Relaxed structures: Ge/Si0.90625Sn0.09375 on Si0.90625Sn0.09375(001)

Each layer is strained to the substrate's lattice, and an alloy is one quasirandom cell.

A superlattice of the two layers (Ge48Si45Sn3), relaxed in r2SCAN:
96
Lattice="7.8277 0 0 0 7.8277 0 0 0 33.7985" pbc="T T T"
Ge 3.921 0.007 0.649
Ge 3.925 3.914 0.659
Ge 7.813 3.925 0.683
Ge 7.818 7.823 0.672
Ge 5.864 0.002 2.119
Ge 1.961 3.921 2.107
Ge 5.863 3.916 2.13
Ge 1.961 7.825 2.104
Ge 1.958 1.958 3.548
Ge 5.868 1.956 3.565
Ge 1.963 5.874 3.556
Ge 5.863 5.875 3.565
Ge 0.003 1.957 5
Ge 3.909 1.957 5.003
Ge 0.001 5.873 4.999
Ge 3.911 5.873 5.01
Ge 0.001 0.001 6.447
Ge 0.001 3.915 6.445
Ge 3.912 0.003 6.452
Ge 3.912 3.913 6.45
Ge 1.956 0 7.894
Ge 5.872 0.001 7.893
Ge 1.956 3.913 7.894
Ge 5.872 3.913 7.893
Ge 1.956 1.956 9.339
Ge 5.872 1.956 9.34
Ge 1.957 5.871 9.337
Ge 5.871 5.871 9.338
Ge 0.002 1.955 10.785
Ge 3.913 1.955 10.784
Ge 0.002 5.871 10.783
Ge 3.912 5.87 10.783
Ge 0.004 3.913 12.226
Ge 3.911 3.913 12.227
Ge 0.003 7.826 12.231
Ge 3.912 7.825 12.232
Ge 1.956 3.911 13.679
Ge 5.872 3.913 13.662
Ge 1.956 7.825 13.682
Ge 5.872 7.824 13.673
Ge 1.957 1.956 15.127
Ge 5.873 1.96 15.105
Ge 1.955 5.866 15.126
Ge 5.874 5.862 15.11
Ge 3.927 1.958 16.563
Ge 7.816 1.958 16.567
Ge 3.923 5.861 16.563
Ge 7.821 5.862 16.573
Si 3.933 7.823 17.939
Si 7.81 -0.001 17.95
Si 3.922 3.91 17.961
Si 7.822 3.906 17.971
Si 1.964 0.002 19.237
Si 1.964 3.903 19.294
Si 5.866 3.912 19.324
Si 5.866 7.82 19.319
Si 1.972 1.92 20.612
Si 1.959 5.897 20.584
Si 5.859 1.951 20.67
Si 5.868 5.866 20.685
Si 0.028 1.927 21.956
Si 3.888 1.928 22.017
Si 0.053 5.886 21.974
Si 3.86 5.885 21.983
Si 0.142 3.893 23.244
Si 0.031 0.006 23.349
Si 3.768 3.923 23.295
Si 3.889 7.802 23.397
Sn 5.891 3.994 24.669
Si 5.898 7.753 24.67
Si 1.935 0.017 24.776
Si 1.929 3.889 24.767
Si 1.844 5.869 26.073
Si 1.948 1.953 26.196
Si 6.004 5.997 26.176
Sn 5.86 1.849 26.309
Si 0.039 5.902 27.587
Sn 3.895 5.896 27.586
Si 0.14 1.947 27.703
Si 3.759 1.942 27.717
Si 0.027 3.942 28.977
Si 0.058 7.817 29.02
Si 3.859 0.092 29.13
Si 3.886 3.831 29.084
Si 5.893 3.896 30.348
Si 5.894 0.025 30.355
Si 1.933 3.929 30.404
Si 1.932 7.823 30.46
Si 5.902 1.963 31.729
Si 5.872 5.873 31.689
Si 1.925 1.974 31.76
Si 1.952 5.863 31.771
Si 3.921 1.966 33.052
Si 7.82 1.966 33.109
Si 3.93 5.869 33.066
Si 7.808 5.868 33.074
